Relaxed surfaces of Sc35GeN31 (P4mm)

Miller indices refer to the conventional cell with roughly a = 4.5 Å, c = 40.4 Å. A slab's termination, or an adsorbate's site, needn't be the most stable one. Unless it was free, the lattice is the bulk crystal's, which may come from another functional.

A (001) slab (1 Ge, 31 N and 35 Sc atoms, net moment 1.8 μB), relaxed in r2SCAN with the first 54 atoms held:
67
Lattice="4.4976 0 0 0 4.4976 0 0 0 53.1455" pbc="T T F"
N 2.249 0 11.799
N 0 2.249 11.799
Sc 0 0 11.877
Sc 2.249 2.249 11.992
N 0 0 14.098
N 2.249 2.249 14.087
Sc 2.249 0 14.162
Sc 0 2.249 14.162
N 2.249 0 16.349
N 0 2.249 16.349
Sc 0 0 16.389
Sc 2.249 2.249 16.404
N 0 0 18.607
Sc 2.249 0 18.635
Sc 0 2.249 18.635
N 2.249 2.249 18.603
Sc 0 0 20.875
N 2.249 0 20.858
N 0 2.249 20.858
Sc 2.249 2.249 20.877
N 0 0 23.11
Sc 2.249 0 23.119
Sc 0 2.249 23.119
N 2.249 2.249 23.109
Sc 0 0 25.362
N 2.249 0 25.361
N 0 2.249 25.361
Sc 2.249 2.249 25.363
N 0 0 27.612
Sc 2.249 0 27.605
Sc 0 2.249 27.605
N 2.249 2.249 27.612
Sc 0 0 29.847
Sc 2.249 2.249 29.847
N 2.249 0 29.865
N 0 2.249 29.865
N 0 0 32.119
Sc 2.249 0 32.086
Sc 0 2.249 32.086
N 2.249 2.249 32.119
Sc 0 0 34.32
Sc 2.249 2.249 34.321
N 2.249 0 34.377
N 0 2.249 34.377
N 0 0 36.644
Sc 2.249 0 36.553
Sc 0 2.249 36.553
N 2.249 2.249 36.642
Sc 0 0 38.774
Sc 2.249 2.249 38.774
N 2.249 0 38.945
N 0 2.249 38.945
Sc 2.249 0 41.113
Sc 0 2.249 41.113
Sc 0 0 7.45
Ge 2.249 2.249 7.741
N 0 0 9.531
Sc 2.249 0 9.635
Sc 0 2.249 9.635
N 2.249 0 43.328
N 0 2.249 43.328
Sc 0 0 43.414
Sc 2.249 2.249 43.414
N 0 0 45.554
Sc 2.249 0 45.551
Sc 0 2.249 45.551
N 2.249 2.249 45.555

A (100) slab (3 Ge, 93 N and 105 Sc atoms, net moment 3.1 μB), relaxed in r2SCAN with the first 67 atoms held:
201
Lattice="4.4976 0 0 0 40.4051 0 0 0 26.1441" pbc="T T F"
Sc 0 0.005 11.948
N 0 2.152 11.948
Sc 2.249 2.201 11.948
Sc 0 4.432 11.948
N 2.249 4.354 11.948
N 0 6.653 11.948
Sc 2.249 6.717 11.948
Sc 0 8.944 11.948
N 2.249 8.904 11.948
N 0 11.162 11.948
Sc 2.249 11.19 11.948
Sc 0 13.43 11.948
N 2.249 13.413 11.948
N 0 15.665 11.948
Sc 2.249 15.674 11.948
Sc 0 17.917 11.948
N 2.249 17.916 11.948
N 0 20.167 11.948
Sc 2.249 20.161 11.948
Sc 0 22.402 11.948
N 2.249 22.42 11.948
Sc 2.249 24.641 11.948
N 0 24.674 11.948
Sc 0 26.876 11.948
N 2.249 26.932 11.948
Sc 2.249 29.109 11.948
N 0 29.199 11.948
Sc 0 31.329 11.948
N 2.249 31.5 11.948
Sc 2.249 33.668 11.948
N 2.249 35.869 11.948
Sc 0 35.956 11.948
Sc 2.249 38.108 11.948
N 0 38.251 11.948
Ge 2.249 0.38 14.196
Sc 0 2.201 14.196
N 0 4.354 14.196
Sc 2.249 4.547 14.196
N 2.249 6.642 14.196
Sc 0 6.717 14.196
N 0 8.904 14.196
Sc 2.249 8.959 14.196
Sc 0 11.19 14.196
N 2.249 11.158 14.196
N 0 13.413 14.196
Sc 2.249 13.432 14.196
Sc 0 15.674 14.196
N 2.249 15.664 14.196
N 0 17.916 14.196
Sc 2.249 17.918 14.196
Sc 0 20.161 14.196
N 2.249 20.167 14.196
N 0 22.42 14.196
Sc 2.249 22.402 14.196
Sc 0 24.641 14.196
N 2.249 24.674 14.196
N 0 26.932 14.196
Sc 2.249 26.876 14.196
Sc 0 29.109 14.196
N 2.249 29.197 14.196
Sc 2.249 31.329 14.196
N 0 31.5 14.196
Sc 0 33.668 14.196
N 0 35.869 14.196
Sc 2.249 35.95 14.196
N 2.249 38.023 14.196
Sc 0 38.108 14.196
Sc 2.249 33.675 7.226
Sc 0 0.002 7.403
Sc 2.249 2.285 7.406
N 2.249 31.54 7.442
N 2.249 35.908 7.41
N 0 2.131 7.507
N 2.249 4.353 7.502
Sc 0 4.482 7.536
N 0 6.64 7.488
Sc 2.249 6.741 7.501
N 2.249 8.894 7.492
Sc 0 8.962 7.515
N 0 11.154 7.493
Sc 2.249 11.201 7.512
Sc 0 13.436 7.513
N 2.249 13.408 7.496
N 0 15.662 7.497
Sc 2.249 15.676 7.513
Sc 0 17.915 7.513
N 2.249 17.916 7.497
N 0 20.17 7.496
Sc 2.249 20.154 7.513
Sc 0 22.391 7.514
N 2.249 22.425 7.494
Sc 2.249 24.623 7.515
N 0 24.68 7.491
Sc 0 26.852 7.515
N 2.249 26.941 7.487
Sc 2.249 29.074 7.504
N 0 29.195 7.475
Sc 0 31.272 7.488
Sc 0 36.031 7.51
Sc 2.249 38.107 7.619
N 0 38.247 7.569
N 0 31.465 9.645
Sc 0 33.658 9.615
Ge 2.249 0.373 9.697
Sc 0 2.192 9.696
N 0 4.377 9.677
Sc 2.249 4.548 9.719
Sc 0 6.72 9.714
N 2.249 6.662 9.683
N 0 8.918 9.682
Sc 2.249 8.956 9.707
Sc 0 11.189 9.704
N 2.249 11.169 9.683
N 0 13.419 9.685
Sc 2.249 13.43 9.702
Sc 0 15.673 9.701
N 2.249 15.668 9.685
N 0 17.916 9.685
Sc 2.249 17.917 9.701
Sc 0 20.16 9.702
N 2.249 20.164 9.685
N 0 22.413 9.684
Sc 2.249 22.401 9.704
Sc 0 24.641 9.707
N 2.249 24.664 9.682
N 0 26.918 9.679
Sc 2.249 26.878 9.709
Sc 0 29.114 9.71
N 2.249 29.188 9.669
Sc 2.249 31.357 9.673
N 0 35.873 9.651
Sc 2.249 35.893 9.706
N 2.249 37.989 9.701
Sc 0 38.114 9.744
N 0 2.194 16.412
Sc 2.249 2.233 16.381
Sc 0 4.44 16.431
Sc 2.249 6.721 16.43
Sc 0 8.953 16.433
Sc 2.249 11.195 16.438
Sc 0 13.434 16.44
Sc 2.249 15.676 16.442
Sc 0 17.918 16.442
Sc 2.249 20.16 16.442
Sc 0 22.4 16.44
Sc 2.249 24.637 16.437
Sc 0 26.872 16.434
Sc 2.249 29.103 16.431
Sc 0 35.889 16.441
Sc 0 0.028 16.514
N 2.249 4.413 16.47
N 0 6.679 16.471
N 2.249 8.929 16.462
N 0 11.175 16.461
N 2.249 13.422 16.459
N 0 15.669 16.459
N 2.249 17.916 16.458
N 0 20.163 16.459
N 2.249 22.41 16.459
N 0 24.659 16.46
N 2.249 26.909 16.461
N 0 29.175 16.468
Sc 0 31.336 16.468
N 2.249 31.446 16.486
Sc 2.249 33.627 16.502
N 2.249 35.82 16.458
Sc 2.249 38.091 16.475
N 0 38.238 16.505
Ge 2.249 0.576 18.551
Sc 0 2.209 18.617
Sc 2.249 4.589 18.637
Sc 0 6.761 18.62
Sc 2.249 8.989 18.628
Sc 0 11.212 18.629
N 0 13.41 18.649
Sc 2.249 13.445 18.631
Sc 0 15.681 18.631
N 2.249 15.662 18.648
N 0 17.914 18.648
Sc 2.249 17.919 18.631
Sc 0 20.156 18.631
N 2.249 20.166 18.648
N 0 22.418 18.649
Sc 2.249 22.39 18.63
Sc 0 24.621 18.629
Sc 2.249 26.847 18.629
Sc 0 29.067 18.638
Sc 2.249 35.886 18.638
N 2.249 37.862 18.609
N 0 4.327 18.703
N 2.249 6.646 18.653
N 0 8.901 18.659
N 2.249 11.157 18.651
N 2.249 24.67 18.651
N 0 26.925 18.655
N 2.249 29.17 18.661
Sc 2.249 31.252 18.653
N 0 31.472 18.693
N 0 35.792 18.689
Sc 0 37.996 18.671
Sc 0 33.602 18.913

A (101) slab (3 Ge, 93 N and 105 Sc atoms, net moment 3 μB), relaxed in r2SCAN with the first 92 atoms held:
201
Lattice="4.4976 0 0 0 40.6547 0 0 0 29.7578" pbc="T T F"
N 0 19.546 11.874
Sc 2.249 19.539 11.873
Ge 2.249 40.286 11.92
Sc 0 1.441 12.122
Sc 0 21.767 12.121
N 2.249 21.784 12.123
N 0 3.581 12.36
Sc 2.249 3.773 12.381
N 0 24.025 12.373
Sc 2.249 23.992 12.369
Sc 0 5.93 12.621
N 2.249 5.855 12.613
Sc 0 26.213 12.616
N 2.249 26.27 12.623
N 0 8.103 12.863
Sc 2.249 8.158 12.869
Sc 2.249 28.432 12.863
N 0 28.522 12.873
N 2.249 10.343 13.112
Sc 0 10.375 13.116
Sc 0 30.639 13.109
N 2.249 30.809 13.128
N 0 12.584 13.362
Sc 2.249 12.604 13.364
Sc 2.249 32.964 13.368
Sc 0 14.832 13.612
N 2.249 14.822 13.611
Sc 0 35.238 13.621
N 2.249 35.151 13.611
N 0 17.06 13.86
Sc 2.249 17.061 13.86
Sc 2.249 37.376 13.859
N 0 37.518 13.875
Sc 0 19.29 14.108
N 2.249 19.297 14.109
Sc 0 39.665 14.114
N 0 1.144 14.351
Sc 2.249 1.193 14.357
N 0 21.536 14.358
Sc 2.249 21.518 14.356
N 2.249 3.332 14.595
Sc 0 3.41 14.603
Sc 0 23.743 14.604
N 2.249 23.776 14.608
N 0 5.617 14.849
Sc 2.249 5.681 14.856
N 0 26.021 14.858
Sc 2.249 25.965 14.851
Sc 0 7.894 15.102
N 2.249 7.854 15.098
Sc 0 28.183 15.098
N 2.249 28.272 15.108
N 0 10.098 15.348
Sc 2.249 30.39 15.344
Sc 2.249 10.126 15.351
N 0 30.56 15.363
N 2.249 12.335 15.597
Sc 0 12.352 15.599
Sc 0 32.715 15.603
N 0 14.574 15.846
Sc 2.249 14.583 15.847
N 0 34.902 15.846
Sc 2.249 34.983 15.855
Sc 0 16.812 16.095
N 2.249 16.811 16.095
N 2.249 37.043 16.085
Sc 0 37.127 16.094
N 0 19.048 16.344
Sc 2.249 19.042 16.343
Ge 2.249 39.788 16.39
Sc 0 0.944 16.592
Sc 0 21.269 16.591
N 2.249 21.287 16.593
N 0 3.083 16.83
N 0 23.528 16.843
Sc 2.249 23.494 16.839
Sc 2.249 3.275 16.851
Sc 0 5.432 17.091
N 2.249 5.357 17.083
Sc 0 25.715 17.086
N 2.249 25.772 17.093
N 0 7.605 17.333
Sc 2.249 7.661 17.339
Sc 2.249 27.935 17.333
N 0 28.024 17.343
N 2.249 9.846 17.583
Sc 0 9.877 17.586
Sc 0 30.141 17.579
N 2.249 30.312 17.598
N 0 12.086 17.832
Sc 2.249 12.106 17.834
Sc 2.249 32.466 17.838
Ge 2.249 0.339 7.631
Sc 0 1.997 7.713
N 0 4.081 7.861
Sc 2.249 4.347 7.969
N 2.249 6.371 8.181
Sc 0 6.485 8.232
N 0 8.606 8.428
Sc 2.249 8.693 8.47
N 2.249 10.844 8.685
Sc 0 10.896 8.715
N 0 13.082 8.937
Sc 2.249 13.112 8.96
N 2.249 36.069 9.148
Sc 0 15.332 9.207
N 2.249 15.32 9.188
Sc 0 36.042 9.152
Sc 0 40.212 9.323
N 0 17.56 9.438
Sc 2.249 17.553 9.454
N 0 38.124 9.544
Sc 2.249 38.037 9.582
Sc 0 19.776 9.705
N 2.249 19.798 9.689
N 0 1.693 9.906
N 0 22.037 9.937
Sc 2.249 1.716 9.97
Sc 2.249 22 9.953
N 2.249 3.898 10.091
Sc 0 3.921 10.153
Sc 0 24.221 10.201
N 2.249 24.278 10.183
N 0 6.149 10.354
Sc 2.249 6.191 10.407
Sc 2.249 26.437 10.448
N 0 26.522 10.429
N 2.249 8.384 10.614
Sc 0 8.407 10.651
Sc 0 28.651 10.689
N 2.249 28.759 10.681
N 0 10.616 10.864
Sc 2.249 10.633 10.892
Sc 2.249 30.824 10.946
N 0 31.035 10.907
Sc 0 33.133 11.007
N 2.249 12.848 11.114
Sc 0 12.857 11.137
N 0 35.386 11.188
Sc 2.249 35.488 11.266
N 0 15.081 11.363
Sc 2.249 15.083 11.382
Sc 0 17.311 11.632
N 2.249 17.313 11.611
N 2.249 37.561 11.65
Sc 0 37.707 11.69
Sc 0 14.332 18.076
N 2.249 14.322 18.094
N 2.249 34.631 18.089
Sc 0 34.693 18.054
N 0 16.554 18.341
Sc 2.249 16.56 18.326
Sc 2.249 36.904 18.336
N 0 37.038 18.381
Sc 0 39.255 18.434
Sc 0 18.786 18.573
N 2.249 18.786 18.589
N 0 0.666 18.787
N 0 21.017 18.837
Sc 2.249 21.01 18.817
Sc 2.249 0.81 18.905
N 2.249 2.86 19.026
Sc 0 2.979 18.99
Sc 0 23.231 19.059
N 2.249 23.25 19.084
N 0 5.116 19.28
Sc 2.249 5.215 19.277
Sc 2.249 25.449 19.299
N 0 25.484 19.331
Sc 0 7.422 19.505
N 2.249 7.351 19.524
Sc 0 27.671 19.545
N 2.249 27.741 19.594
N 0 9.594 19.77
Sc 2.249 9.646 19.756
Sc 2.249 29.901 19.831
N 0 30.013 19.901
N 2.249 11.831 20.017
Sc 0 11.869 20.003
N 0 14.069 20.267
Sc 2.249 14.093 20.254
N 0 34.404 20.27
Sc 2.249 34.482 20.256
Sc 0 32.253 20.354
Sc 0 16.315 20.501
N 2.249 16.306 20.517
Sc 0 36.51 20.484
N 2.249 36.477 20.484
Sc 2.249 18.537 20.748
N 0 18.541 20.765
Sc 0 20.755 20.993
N 2.249 20.774 21.014
Sc 2.249 22.965 21.236
N 0 23.003 21.262
Sc 0 25.164 21.476
N 2.249 25.225 21.511
Sc 2.249 27.34 21.73
N 0 27.429 21.764
Sc 0 29.472 22.002
N 2.249 29.63 22.114
Sc 2.249 31.479 22.77

A (101) slab (3 Ge, 93 N and 105 Sc atoms, net moment 3.3 μB), relaxed in r2SCAN with the first 92 atoms held:
201
Lattice="4.4976 0 0 0 40.6547 0 0 0 29.518" pbc="T T F"
N 0 19.546 11.874
Sc 2.249 19.539 11.873
Ge 2.249 40.286 11.92
Sc 0 1.441 12.122
Sc 0 21.767 12.121
N 2.249 21.784 12.123
N 0 3.581 12.36
Sc 2.249 3.773 12.381
N 0 24.025 12.373
Sc 2.249 23.992 12.369
Sc 0 5.93 12.621
N 2.249 5.855 12.613
Sc 0 26.213 12.616
N 2.249 26.27 12.623
N 0 8.103 12.863
Sc 2.249 8.158 12.869
Sc 2.249 28.432 12.863
N 0 28.522 12.873
N 2.249 10.343 13.112
Sc 0 10.375 13.116
Sc 0 30.639 13.109
N 2.249 30.809 13.128
N 0 12.584 13.362
Sc 2.249 12.604 13.364
Sc 2.249 32.964 13.368
Sc 0 14.832 13.612
N 2.249 14.822 13.611
Sc 0 35.238 13.621
N 2.249 35.151 13.611
N 0 17.06 13.86
Sc 2.249 17.061 13.86
Sc 2.249 37.376 13.859
N 0 37.518 13.875
Sc 0 19.29 14.108
N 2.249 19.297 14.109
Sc 0 39.665 14.114
N 0 1.144 14.351
Sc 2.249 1.193 14.357
N 0 21.536 14.358
Sc 2.249 21.518 14.356
N 2.249 3.332 14.595
Sc 0 3.41 14.603
Sc 0 23.743 14.604
N 2.249 23.776 14.608
N 0 5.617 14.849
Sc 2.249 5.681 14.856
N 0 26.021 14.858
Sc 2.249 25.965 14.851
Sc 0 7.894 15.102
N 2.249 7.854 15.098
Sc 0 28.183 15.098
N 2.249 28.272 15.108
N 0 10.098 15.348
Sc 2.249 30.39 15.344
Sc 2.249 10.126 15.351
N 0 30.56 15.363
N 2.249 12.335 15.597
Sc 0 12.352 15.599
Sc 0 32.715 15.603
N 0 14.574 15.846
Sc 2.249 14.583 15.847
N 0 34.902 15.846
Sc 2.249 34.983 15.855
Sc 0 16.812 16.095
N 2.249 16.811 16.095
N 2.249 37.043 16.085
Sc 0 37.127 16.094
N 0 19.048 16.344
Sc 2.249 19.042 16.343
Ge 2.249 39.788 16.39
Sc 0 0.944 16.592
Sc 0 21.269 16.591
N 2.249 21.287 16.593
N 0 3.083 16.83
N 0 23.528 16.843
Sc 2.249 23.494 16.839
Sc 2.249 3.275 16.851
Sc 0 5.432 17.091
N 2.249 5.357 17.083
Sc 0 25.715 17.086
N 2.249 25.772 17.093
N 0 7.605 17.333
Sc 2.249 7.661 17.339
Sc 2.249 27.935 17.333
N 0 28.024 17.343
N 2.249 9.846 17.583
Sc 0 9.877 17.586
Sc 0 30.141 17.579
N 2.249 30.312 17.598
N 0 12.086 17.832
Sc 2.249 12.106 17.834
Sc 2.249 32.466 17.838
Ge 2.249 0.306 7.647
Sc 0 1.97 7.727
N 0 4.062 7.866
Sc 2.249 4.334 7.971
N 2.249 6.361 8.18
Sc 0 6.478 8.232
N 0 8.599 8.428
Sc 2.249 33.989 8.421
Sc 2.249 8.688 8.469
N 2.249 10.84 8.685
Sc 0 10.894 8.715
N 0 13.079 8.936
Sc 2.249 13.111 8.959
N 2.249 35.87 9.074
Sc 0 15.331 9.207
N 2.249 15.318 9.187
Sc 0 35.929 9.217
N 0 17.559 9.438
Sc 0 40.173 9.354
Sc 2.249 17.553 9.454
N 0 38.082 9.531
Sc 2.249 37.972 9.568
Sc 0 19.776 9.705
N 2.249 19.798 9.689
N 0 1.684 9.913
N 0 22.037 9.937
Sc 2.249 1.7 9.974
Sc 2.249 22 9.953
N 2.249 3.891 10.093
Sc 0 3.912 10.151
Sc 0 24.222 10.2
N 2.249 24.278 10.184
N 0 6.145 10.354
Sc 2.249 6.187 10.406
Sc 2.249 26.439 10.447
N 0 26.519 10.43
Sc 0 8.404 10.649
N 2.249 8.38 10.613
Sc 0 28.657 10.688
N 2.249 28.756 10.68
Sc 0 33.126 10.818
N 0 10.613 10.863
Sc 2.249 10.631 10.891
Sc 2.249 30.827 10.92
N 0 31.009 10.917
N 2.249 12.846 11.113
Sc 0 12.856 11.136
N 0 35.425 11.311
N 0 15.08 11.363
Sc 2.249 15.083 11.382
Sc 2.249 35.447 11.381
Sc 0 17.311 11.632
N 2.249 17.313 11.611
N 2.249 37.537 11.613
Sc 0 37.653 11.672
Sc 0 34.705 18.044
Sc 0 14.33 18.076
N 2.249 14.321 18.094
N 2.249 34.664 18.086
N 0 16.553 18.34
Sc 2.249 16.557 18.325
Sc 2.249 36.916 18.331
N 0 37.044 18.379
Sc 0 39.261 18.436
Sc 0 18.782 18.571
N 2.249 18.783 18.588
N 0 0.669 18.787
N 0 21.015 18.834
Sc 2.249 21.004 18.816
Sc 2.249 0.811 18.905
N 2.249 2.861 19.026
Sc 0 2.98 18.991
Sc 0 23.221 19.058
N 2.249 23.244 19.078
N 0 5.117 19.28
Sc 2.249 5.215 19.277
Sc 2.249 25.442 19.307
N 0 25.486 19.33
Sc 0 7.422 19.505
N 2.249 7.351 19.524
Sc 0 27.645 19.548
N 2.249 27.723 19.572
N 0 9.593 19.77
Sc 2.249 9.646 19.756
N 2.249 11.83 20.017
Sc 0 11.868 20.003
Sc 2.249 29.891 19.965
N 0 30.074 19.984
Sc 0 32.253 20.178
Sc 2.249 34.499 20.222
N 0 14.067 20.267
Sc 2.249 14.091 20.254
N 0 34.4 20.286
Sc 0 16.313 20.501
N 2.249 16.303 20.516
Sc 0 36.519 20.48
N 2.249 36.493 20.478
Sc 2.249 18.533 20.747
N 0 18.536 20.764
Sc 0 20.749 20.993
N 2.249 20.763 21.011
Sc 2.249 22.96 21.236
N 0 22.988 21.254
Sc 0 25.15 21.483
N 2.249 25.184 21.504
Sc 2.249 27.348 21.737
N 0 27.4 21.751
N 2.249 29.461 22.031
Sc 0 29.411 22.059
